Relaxed surfaces of ErHg2Sn (P4/mmm)

Miller indices refer to the conventional cell with roughly a = 4.5 Å, c = 4.8 Å. A slab's termination, or an adsorbate's site, needn't be the most stable one. Unless it was free, the lattice is the bulk crystal's, which may come from another functional.

A (111) slab (3 Er, 6 Hg and 3 Sn atoms), relaxed in RPBE:
12
Lattice="6.4238 0 0 3.2119 5.8485 0 0 0 20.6484" pbc="T T F"
Sn 6.424 5.804 7.4
Hg 1.602 2.842 7.517
Hg 4.822 2.842 7.517
Er 3.212 5.799 7.791
Hg 1.606 1.16 10.324
Hg 4.818 1.16 10.324
Sn 3.212 4.085 10.324
Er 6.424 4.085 10.324
Er 3.212 2.37 12.858
Hg 4.822 5.327 13.131
Hg 8.026 5.327 13.131
Sn 6.424 2.365 13.249

A (111) slab (6 Er, 12 Hg and 6 Sn atoms), relaxed in r2SCAN+rVV10:
24
Lattice="6.2618 0 0 3.1309 5.6522 0 0 0 28.3134" pbc="T T F"
Sn 3.131 0.02 7.419
Hg 1.562 2.762 7.497
Hg 4.699 2.762 7.497
Er 3.131 5.575 7.839
Hg 1.596 1.043 10.22
Hg 4.666 1.043 10.22
Er 6.262 3.856 10.153
Sn 3.131 3.8 10.309
Sn 6.262 2.215 12.818
Hg 4.699 4.998 12.812
Hg 7.824 4.998 12.812
Er 3.131 2.165 12.943
Er 6.262 0.468 15.37
Sn 3.131 0.418 15.495
Hg 4.699 3.287 15.501
Hg 7.824 3.287 15.501
Sn 3.131 4.485 18.004
Hg 1.535 1.59 18.093
Hg 4.727 1.59 18.093
Er 6.262 4.429 18.161
Er 3.131 2.71 20.475
Hg 4.699 5.523 20.816
Hg 7.824 5.523 20.816
Sn 6.262 2.612 20.895

A (001) slab (3 Er, 6 Hg and 3 Sn atoms), relaxed in r2SCAN+rVV10 with the first 4 atoms held:
12
Lattice="4.4278 0 0 0 4.4278 0 0 0 27.0444" pbc="T T F"
Hg 2.214 0 12.346
Hg 0 2.214 12.346
Er 0 0 14.699
Sn 2.214 2.214 14.699
Hg 2.214 0 7.54
Hg 0 2.214 7.54
Er 0 0 9.878
Sn 2.214 2.214 10.122
Hg 2.214 0 17.076
Hg 0 2.214 17.076
Er 0 0 19.313
Sn 2.214 2.214 19.51

A (110) slab (5 Er, 10 Hg and 5 Sn atoms), relaxed in r2SCAN+rVV10:
20
Lattice="4.7058 0 0 0 6.2618 0 0 0 30.9346" pbc="T T F"
Hg 2.353 4.473 7.779
Sn 0 0.123 9.07
Er 0 3.243 9.361
Hg 2.353 1.54 10.368
Hg 2.353 4.757 10.89
Sn 0 3.11 12.395
Er 0 6.261 12.355
Hg 2.353 1.552 13.791
Hg 2.353 4.682 13.946
Sn 0 0.011 15.467
Er 0 3.125 15.467
Hg 2.353 4.682 16.988
Hg 2.353 1.552 17.144
Sn 0 3.11 18.54
Er 0 6.261 18.58
Hg 2.353 4.757 20.045
Hg 2.353 1.54 20.566
Er 0 3.243 21.574
Sn 0 0.123 21.864
Hg 2.353 4.473 23.155

A (211) slab (14 Er, 28 Hg and 14 Sn atoms), relaxed in r2SCAN+rVV10:
56
Lattice="6.4614 0 0 -0.7859 15.6461 0 0 0 28.0561" pbc="T T F"
Sn 4.247 15.592 7.758
Hg 1.646 0.008 7.864
Hg 3.33 2.53 8.48
Hg 2.767 10.282 8.56
Er 0.045 2.51 8.782
Er -0.502 10.334 8.779
Sn 1.599 5.134 9.236
Hg 4.329 12.924 9.163
Hg 4.711 5.085 9.28
Sn 1.121 12.895 9.292
Hg -0.201 7.569 9.848
Er 3.042 7.751 10.299
Er 2.534 15.503 10.443
Hg -0.749 15.41 10.547
Hg 1.727 2.443 11.285
Hg 1.25 10.248 11.312
Sn 4.922 2.435 11.376
Sn 4.502 10.303 11.375
Hg 3.222 5.024 12.046
Hg 2.799 12.809 12.13
Er -0.001 5.005 12.154
Er -0.408 12.832 12.264
Hg 4.787 7.572 12.921
Sn 1.484 7.601 13.012
Sn 1.114 15.376 13.187
Hg 4.28 15.361 13.218
Hg 0.196 2.354 14.028
Er 3.427 2.354 14.028
Hg -0.196 10.177 14.028
Er 3.034 10.177 14.028
Hg 1.788 4.992 14.838
Sn 4.954 4.977 14.869
Sn 4.584 12.753 15.044
Hg 1.281 12.781 15.135
Er 0.016 7.521 15.792
Hg 3.269 7.545 15.926
Er -0.392 15.348 15.902
Hg 2.846 15.329 16.01
Sn 1.932 2.273 16.68
Sn 1.566 10.05 16.682
Hg 4.819 10.105 16.744
Hg 5.127 2.264 16.771
Hg 0.356 4.943 17.509
Er 3.534 4.85 17.613
Er 3.027 12.603 17.757
Hg -0.192 12.784 18.209
Sn 4.947 7.458 18.765
Sn 4.47 15.22 18.82
Hg 1.358 15.269 18.776
Hg 1.74 7.43 18.893
Er 0.348 2.197 19.274
Er 0.109 10.019 19.277
Hg 3.302 10.072 19.496
Hg 3.524 2.177 19.576
Hg 5.208 4.699 20.192
Sn 1.821 4.761 20.298

A (211) slab (7 Er, 14 Hg and 7 Sn atoms), relaxed in r2SCAN+rVV10 with the first 12 atoms held:
28
Lattice="6.4614 0 0 -0.3929 7.8231 0 0 0 27.1435" pbc="T T F"
Hg 1.714 2.43 11.29
Sn 4.944 2.43 11.29
Er 0 5.012 12.203
Hg 3.231 5.012 12.203
Sn 1.517 7.594 13.115
Hg 4.748 7.594 13.115
Hg 0.196 2.354 14.028
Er 3.427 2.354 14.028
Hg 1.714 4.936 14.941
Sn 4.944 4.936 14.941
Er 0 7.518 15.853
Hg 3.231 7.518 15.853
Sn 4.645 7.726 7.671
Hg 1.297 7.771 7.78
Hg 3.298 2.539 8.489
Er 0.052 2.456 8.709
Hg 4.837 5.074 9.073
Sn 1.583 5.047 9.279
Er 2.971 7.674 10.368
Hg -0.311 7.58 10.456
Sn 1.927 2.27 16.663
Hg 5.151 2.275 16.769
Er 3.422 4.829 17.65
Hg 0.182 4.949 18.14
Hg 1.787 7.459 18.631
Sn 4.875 7.427 18.739
Er 0.445 2.181 19.245
Hg 3.651 2.327 19.507

A (221) slab (7 Er, 14 Hg and 7 Sn atoms), relaxed in r2SCAN+rVV10:
28
Lattice="6.2618 0 0 3.1309 9.9186 0 0 0 25.6779" pbc="T T F"
Hg 4.58 1.544 7.893
Sn 3.248 8.812 8.158
Er 6.341 8.876 8.636
Hg 4.678 6.204 8.958
Hg 7.872 6.095 9.256
Sn 6.276 3.584 9.52
Er 3.162 3.393 9.938
Hg 1.331 0.878 10.125
Hg 4.606 0.651 10.879
Er 3.148 7.914 11.269
Sn 6.275 7.873 11.472
Hg 4.822 5.199 11.896
Hg 7.858 5.126 12.35
Sn 3.117 2.489 12.839
Er 6.256 2.489 12.839
Hg 4.727 9.77 13.328
Hg 7.953 9.697 13.782
Sn 3.144 7.023 14.206
Er 6.279 6.982 14.409
Hg 4.606 4.326 14.799
Hg 1.331 4.099 15.553
Er 3.162 1.585 15.739
Sn 6.276 1.393 16.158
Hg 4.741 8.801 16.422
Hg 7.809 8.691 16.72
Er 3.21 6.02 17.042
Sn 6.379 6.084 17.52
Hg 4.58 3.433 17.785

A (221) slab (11 Er, 22 Hg and 11 Sn atoms), relaxed in r2SCAN+rVV10:
44
Lattice="6.2618 0 0 3.1309 9.9186 0 0 0 31.6196" pbc="T T F"
Hg 4.603 1.528 7.872
Sn 3.237 8.735 8.208
Er 6.347 8.843 8.609
Hg 4.695 6.12 8.967
Hg 7.889 6.085 9.04
Sn 6.333 3.541 9.556
Er 3.201 3.37 9.959
Hg 1.395 0.842 10.135
Hg 4.635 0.626 10.828
Er 3.131 7.89 11.348
Sn 6.256 7.834 11.45
Hg 4.711 5.183 11.999
Hg 7.816 5.156 12.078
Er 6.248 2.483 12.795
Sn 3.111 2.451 12.871
Hg 4.697 9.724 13.357
Hg 7.846 9.628 13.704
Sn 3.137 6.94 14.3
Er 6.26 6.943 14.389
Hg 4.681 4.231 14.986
Hg 1.532 4.194 15.131
Er 3.12 1.5 15.81
Sn 6.261 1.5 15.81
Hg 4.663 8.725 16.489
Hg 7.812 8.688 16.633
Er 3.129 5.976 17.23
Sn 6.268 5.979 17.32
Hg 4.715 3.291 17.915
Hg 1.566 3.195 18.262
Sn 3.111 0.549 18.749
Er 6.248 0.517 18.824
Hg 4.685 7.763 19.542
Hg 7.842 7.736 19.621
Sn 3.125 5.085 20.17
Er 6.262 5.029 20.271
Hg 4.635 2.374 20.791
Hg 1.395 2.159 21.485
Er 6.332 9.55 21.66
Sn 3.203 9.378 22.064
Hg 4.758 6.834 22.579
Hg 7.826 6.799 22.653
Er 3.216 4.076 23.011
Sn 6.368 4.184 23.411
Hg 4.603 1.473 23.748

A (101) slab (10 Er, 20 Hg and 10 Sn atoms), relaxed in r2SCAN+rVV10:
40
Lattice="6.4614 0 0 0 8.8556 0 0 0 31.4036" pbc="T T F"
Hg 1.663 6.642 7.735
Sn 5.119 6.642 7.703
Hg 0.089 0.056 9.132
Hg 0.089 4.372 9.132
Er 3.345 4.63 9.394
Er 3.345 8.653 9.394
Hg 4.972 2.214 10.411
Sn 1.779 2.214 10.556
Hg 5.16 6.642 10.915
Sn 1.792 6.642 11.048
Hg 3.631 0.114 12.432
Hg 3.631 4.314 12.432
Er 0.377 0.11 12.473
Er 0.377 4.318 12.473
Hg 2.094 2.214 14.132
Sn 5.284 2.214 14.087
Hg 2.098 6.642 14.083
Sn 5.325 6.642 14.077
Hg 0.589 0 15.702
Er 3.82 0 15.702
Hg 0.589 4.428 15.702
Er 3.82 4.428 15.702
Sn 2.315 2.214 17.326
Hg 5.542 2.214 17.321
Sn 2.356 6.642 17.317
Hg 5.546 6.642 17.272
Er 0.802 4.538 18.931
Er 0.802 8.745 18.931
Hg 4.009 4.542 18.971
Hg 4.009 8.741 18.971
Sn 5.848 2.214 20.356
Hg 2.48 2.214 20.488
Sn 5.861 6.642 20.847
Hg 2.668 6.642 20.993
Er 4.295 0.203 22.01
Er 4.295 4.225 22.01
Hg 1.09 4.484 22.272
Hg 1.09 8.8 22.272
Sn 2.521 2.214 23.7
Hg 5.977 2.214 23.669

A (112) slab (14 Er, 28 Hg and 14 Sn atoms), relaxed in r2SCAN+rVV10:
56
Lattice="6.2618 0 0 0 15.6659 0 0 0 28.4466" pbc="T T F"
Hg 1.544 0.181 7.715
Hg 4.718 0.181 7.715
Sn 3.131 3.012 8.43
Sn 3.131 10.701 8.531
Er 0 2.676 8.749
Er 0 10.609 8.789
Hg 1.567 5.423 9.348
Hg 4.695 5.423 9.348
Hg 1.582 13.246 9.32
Hg 4.68 13.246 9.32
Sn 0 7.881 10.131
Er 3.131 8.112 10.433
Er 3.131 0.315 10.453
Sn 0 0.247 10.609
Hg 1.587 2.977 11.402
Hg 4.675 2.977 11.402
Hg 1.584 10.745 11.384
Hg 4.678 10.745 11.384
Er 0 5.622 12.327
Sn 3.131 5.636 12.31
Er 0 13.405 12.32
Sn 3.131 13.455 12.314
Hg 1.542 8.312 13.238
Hg 4.72 8.312 13.238
Hg 1.583 0.456 13.324
Hg 4.678 0.456 13.324
Sn 0 3.151 14.223
Er 3.131 3.151 14.223
Sn 0 10.984 14.223
Er 3.131 10.984 14.223
Hg 1.583 5.846 15.123
Hg 4.678 5.846 15.123
Hg 1.542 13.656 15.209
Hg 4.72 13.656 15.209
Er 0 0.681 16.119
Sn 3.131 0.667 16.137
Sn 3.131 8.513 16.133
Er 0 8.563 16.127
Hg 1.587 3.326 17.045
Hg 4.675 3.326 17.045
Hg 1.584 11.223 17.063
Hg 4.678 11.223 17.063
Sn 0 6.055 17.838
Er 3.131 5.987 17.994
Er 3.131 13.856 18.013
Sn 0 14.087 18.316
Hg 1.567 0.88 19.098
Hg 4.695 0.88 19.098
Hg 1.582 8.722 19.126
Hg 4.68 8.722 19.126
Er 0 3.627 19.698
Er 0 11.359 19.658
Sn 3.131 11.267 19.916
Sn 3.131 3.29 20.017
Hg 1.544 6.122 20.732
Hg 4.718 6.122 20.732

A (311) slab (8 Er, 16 Hg and 8 Sn atoms), relaxed in r2SCAN+rVV10 with the first 16 atoms held:
32
Lattice="6.4614 0 0 2.6413 10.6393 0 0 0 24.6743" pbc="T T F"
Er 3.034 4.775 10.324
Hg 6.265 4.775 10.324
Hg 4.355 10.095 10.324
Sn 7.586 10.095 10.324
Hg 3.231 1.843 11.666
Er 6.461 1.843 11.666
Sn 4.551 7.162 11.666
Hg 7.782 7.162 11.666
Sn 1.517 4.23 13.008
Hg 4.748 4.23 13.008
Hg 2.838 9.55 13.008
Er 6.068 9.55 13.008
Hg 1.714 1.298 14.35
Sn 4.944 1.298 14.35
Er 3.034 6.618 14.35
Hg 6.265 6.618 14.35
Hg 5.877 10.514 7.586
Sn 4.763 5.25 7.677
Hg 1.343 5.33 7.787
Er 2.633 10.59 7.834
Hg 3.043 7.697 8.402
Sn 1.637 2.378 8.779
Hg 4.838 2.443 8.769
Er 6.191 7.758 8.981
Er 6.339 3.634 15.693
Hg 7.692 8.95 15.906
Sn 4.432 9.014 15.895
Hg 3.026 3.696 16.272
Er 3.436 0.803 16.84
Hg 4.726 6.063 16.888
Sn 7.767 6.142 16.997
Hg 6.653 0.879 17.089

A (100) slab (4 Er, 8 Hg and 4 Sn atoms), relaxed in r2SCAN+rVV10 with the first 8 atoms held:
16
Lattice="4.4278 0 0 0 4.7058 0 0 0 30.7773" pbc="T T F"
Sn 2.214 0 12.068
Hg 0 2.353 12.068
Er 0 0 14.282
Hg 2.214 2.353 14.282
Sn 2.214 0 16.496
Hg 0 2.353 16.496
Er 0 0 18.709
Hg 2.214 2.353 18.709
Sn 2.214 0 7.537
Hg 0 2.353 7.664
Hg 2.214 2.353 9.803
Er 0 0 9.882
Sn 2.214 0 20.918
Hg 0 2.353 21.028
Er 0 0 23.029
Hg 2.214 2.353 23.321

A (301) slab (16 Er, 32 Hg and 16 Sn atoms), relaxed in r2SCAN+rVV10:
64
Lattice="8.8556 0 0 0 14.7954 0 0 0 26.5463" pbc="T T F"
Hg 2.214 2.43 7.722
Sn 2.214 9.779 7.832
Hg 2.214 6.965 8.541
Hg 0.409 11.956 8.54
Hg 4.019 11.956 8.54
Er 0.302 4.637 8.552
Er 4.126 4.637 8.552
Sn 2.214 14.387 8.777
Hg 6.642 6.744 8.953
Sn 6.642 14.288 9.075
Hg 4.616 1.556 9.451
Hg 8.667 1.556 9.451
Hg 6.642 11.22 9.746
Er 4.543 8.987 9.836
Er 8.74 8.987 9.836
Sn 6.642 3.751 10.135
Sn 2.214 3.841 10.714
Hg 2.214 11.056 10.876
Hg 0.018 6.119 11.158
Hg 4.41 6.119 11.158
Er 0.076 13.454 11.158
Er 4.352 13.454 11.158
Hg 2.214 0.952 11.557
Sn 2.214 8.18 11.792
Hg 6.642 0.803 11.911
Sn 6.642 8.314 11.986
Er 4.588 3.119 12.48
Er 8.696 3.119 12.48
Hg 4.607 10.528 12.657
Hg 8.676 10.528 12.657
Hg 6.642 5.482 13.147
Sn 6.642 12.739 13.159
Hg 2.214 5.339 13.399
Sn 2.214 12.876 13.388
Hg 0.18 0.292 13.889
Hg 4.248 0.292 13.889
Er 0.16 7.701 14.067
Er 4.268 7.701 14.067
Sn 2.214 2.506 14.561
Hg 2.214 10.017 14.635
Sn 6.642 2.64 14.755
Hg 6.642 9.868 14.989
Hg 4.445 4.701 15.389
Hg 8.838 4.701 15.389
Er 4.504 12.162 15.389
Er 8.779 12.162 15.389
Hg 6.642 14.56 15.671
Sn 6.642 6.979 15.832
Sn 2.214 7.069 16.411
Er 0.115 1.833 16.71
Er 4.312 1.833 16.71
Hg 2.214 14.396 16.801
Hg 0.189 9.264 17.096
Hg 4.239 9.264 17.096
Sn 2.214 11.328 17.471
Hg 2.214 4.076 17.593
Sn 6.642 11.228 17.769
Hg 6.642 3.855 18.006
Er 4.729 6.183 17.995
Er 8.554 6.183 17.995
Hg 4.837 13.659 18.007
Hg 8.447 13.659 18.007
Sn 6.642 1.041 18.714
Hg 6.642 8.39 18.824

A (212) slab (14 Er, 28 Hg and 14 Sn atoms), relaxed in r2SCAN+rVV10 with the first 20 atoms held:
56
Lattice="6.4614 0 0 0.3929 18.8489 0 0 0 25.8852" pbc="T T F"
Er 0.393 2.207 11.428
Hg 3.624 2.207 11.428
Hg 0.589 11.631 11.428
Er 3.82 11.631 11.428
Hg 2.107 4.839 12.185
Sn 5.337 4.839 12.185
Sn 2.303 14.263 12.185
Hg 5.534 14.263 12.185
Hg 0.589 7.471 12.943
Er 3.82 7.471 12.943
Er 0.786 16.895 12.943
Hg 4.017 16.895 12.943
Hg 2.107 0.678 13.7
Sn 5.337 0.678 13.7
Sn 2.303 10.103 13.7
Hg 5.534 10.103 13.7
Hg 0.589 3.31 14.458
Er 3.82 3.31 14.458
Er 0.786 12.735 14.458
Hg 4.017 12.735 14.458
Hg 2.158 17.463 7.677
Sn 5.552 17.584 7.679
Hg 3.471 10.445 8.15
Hg 0.103 1.276 8.374
Er 3.322 1.105 8.593
Er 0.303 10.679 8.6
Sn 1.833 3.821 8.893
Sn 5.243 13.277 9.044
Hg 5.004 3.794 9.078
Hg 2.135 13.132 9.116
Hg 0.587 15.645 9.574
Hg 3.536 6.356 9.785
Er 3.778 15.857 9.942
Er 0.336 6.316 10.007
Hg 1.989 8.931 10.478
Sn 5.175 8.92 10.477
Hg 5.577 18.341 10.677
Sn 2.249 18.417 10.746
Sn 5.784 15.373 15.139
Hg 2.456 15.449 15.208
Sn 2.465 6.022 15.409
Hg 5.651 6.01 15.407
Er 0.843 8.625 15.878
Er 4.255 17.934 15.944
Hg 4.105 8.586 16.1
Hg 0.984 18.145 16.311
Sn 2.397 1.665 16.841
Hg 5.505 1.809 16.769
Hg 2.636 11.147 16.808
Sn 5.807 11.12 16.992
Er 0.876 4.262 17.286
Er 4.318 13.837 17.293
Hg 1.076 13.665 17.511
Hg 4.169 4.496 17.736
Sn 2.481 16.206 18.206
Hg 5.875 16.327 18.209
